Relaxed surfaces of MoAs (Pnma)

Miller indices refer to the conventional cell with roughly a = 6.0 Å, b = 3.4 Å, c = 6.4 Å. A slab's termination, or an adsorbate's site, needn't be the most stable one. Unless it was free, the lattice is the bulk crystal's, which may come from another functional.

A (101) slab with O added as an adsorbate (As16Mo16O), relaxed in RPBE with the first 16 atoms held:
33
Lattice="6.8014 0 0 0 8.8685 0 0 0 22.3697" pbc="T T F"
As 0.85 7.655 6.049
As 4.251 7.655 6.049
As 0.85 2.653 6.506
As 4.251 2.653 6.506
Mo 2.551 0.542 6.915
Mo 5.951 0.542 6.915
Mo 0.85 5.166 7.109
Mo 4.251 5.166 7.109
Mo 2.551 3.461 8.333
Mo 5.951 3.461 8.333
Mo 0.85 8.077 8.596
Mo 4.251 8.077 8.596
As 2.551 5.998 8.782
As 5.951 5.998 8.782
As 2.551 0.961 9.413
As 5.951 0.961 9.413
As 4.251 3.181 10.424
As 0.85 3.252 10.427
As 0.85 7.008 11.02
Mo 2.581 4.979 11.279
Mo 5.921 4.978 11.279
As 4.251 7.063 11.289
Mo 0.85 0.71 11.427
Mo 4.253 0.677 11.497
Mo 0.852 3.496 12.922
Mo 4.254 3.528 12.915
Mo 2.21 7.741 12.992
Mo 6.286 7.741 12.987
As 2.551 1.441 13.259
As 5.953 1.442 13.262
As 2.554 5.171 13.874
As 5.955 5.172 13.873
O 0.851 7.82 14.379

A (101) slab with O added as an adsorbate (As16Mo16O), relaxed in RPBE with the first 16 atoms held:
33
Lattice="6.8014 0 0 0 8.8685 0 0 0 22.3697" pbc="T T F"
As 0.85 7.655 6.049
As 4.251 7.655 6.049
As 0.85 2.653 6.506
As 4.251 2.653 6.506
Mo 2.551 0.542 6.915
Mo 5.951 0.542 6.915
Mo 0.85 5.166 7.109
Mo 4.251 5.166 7.109
Mo 2.551 3.461 8.333
Mo 5.951 3.461 8.333
Mo 0.85 8.077 8.596
Mo 4.251 8.077 8.596
As 2.551 5.998 8.782
As 5.951 5.998 8.782
As 2.551 0.961 9.413
As 5.951 0.961 9.413
As 0.837 3.208 10.429
As 4.264 3.208 10.429
As 0.867 7.019 11.13
As 4.234 7.019 11.13
Mo 2.551 4.96 11.252
Mo 5.951 4.975 11.271
Mo 0.785 0.683 11.492
Mo 4.316 0.683 11.492
Mo 5.951 7.813 12.803
Mo 0.717 3.548 12.925
Mo 4.385 3.548 12.925
As 2.551 1.607 13.031
Mo 2.551 7.804 13.089
As 5.951 1.438 13.452
As 2.551 5.128 13.816
As 5.951 5.37 13.839
O 2.551 8.102 14.777
